Relaxed crystal structures

YWN3 (Cc), relaxed in r2SCAN:
{"group": "Ia", "cell": {"a": 7.651, "b": 5.618, "c": 5.71, "beta": 89.66}, "sites": [["Y", "4a", 0.263, 0.4864, 0.07], ["W", "4a", -0.0015, -0.0049, 0.0586], ["N", "4a", 0.2457, 0.0787, -0.015], ["N", "4a", 0.9568, 0.1983, 0.3062], ["N", "4a", 0.0301, 0.7078, 0.2083]]}

YTaON2 (Cc), relaxed in r2SCAN:
{"group": "Ia", "cell": {"a": 8.22, "b": 5.514, "c": 5.587, "beta": 88.29}, "sites": [["Y", "4a", 0.275, 0.501, 0.07], ["Ta", "4a", 0.0139, -0.0136, 0.0253], ["N", "4a", 0.237, 0.0877, 0.0104], ["O", "4a", 0.9311, 0.2106, 0.2988], ["N", "4a", 0.028, 0.6835, 0.2046]]}

YTiO2N (Cc), relaxed in r2SCAN:
{"group": "Ia", "cell": {"a": 7.712, "b": 5.483, "c": 5.541, "beta": 89.02}, "sites": [["Y", "4a", 0.275, 0.5071, 0.06], ["Ti", "4a", 0.007, -0.0198, 0.0314], ["O", "4a", 0.241, 0.0996, -0.003], ["O", "4a", 0.9323, 0.2163, 0.2857], ["N", "4a", 0.0351, 0.7097, 0.2246]]}

YAlO3 (Cmcm), relaxed in r2SCAN:
{"group": "Cmcm", "cell": {"a": 3.006, "b": 9.612, "c": 7.04}, "sites": [["Y", "4c", 0, 0.2572, 0.25], ["Al", "4a", 0, 0, 0], ["O", "4c", 0, 0.933, 0.25], ["O", "8f", 0, 0.6309, 0.4475]]}

YTaON2 (Cmcm), relaxed in r2SCAN:
{"group": "Cmcm", "cell": {"a": 3.081, "b": 10.306, "c": 7.526}, "sites": [["Y", "4c", 0, 0.254, 0.25], ["Ta", "4a", 0, 0, 0], ["O", "4c", 0, 0.9201, 0.25], ["N", "8f", 0, 0.6275, 0.4361]]}

YTaON2 (Ama2), relaxed in r2SCAN:
{"group": "Ama2", "cell": {"a": 7.505, "b": 10.341, "c": 3.117}, "sites": [["Y", "4b", 0.25, 0.2446, 0], ["Ta", "4a", 0, 0, 0.4261], ["O", "4b", 0.25, 0.0791, 0.4883], ["N", "8c", 0.0639, 0.3702, 0.5035]]}

YTaON2 (Cc), relaxed in HSE06:
{"group": "Ia", "cell": {"a": 8.201, "b": 5.498, "c": 5.587, "beta": 88.13}, "sites": [["Y", "4a", 0.275, 0.5011, 0.07], ["Ta", "4a", 0.0131, -0.0135, 0.0233], ["N", "4a", 0.2363, 0.0876, 0.0071], ["O", "4a", 0.9301, 0.2105, 0.2968], ["N", "4a", 0.0272, 0.6835, 0.2025]]}
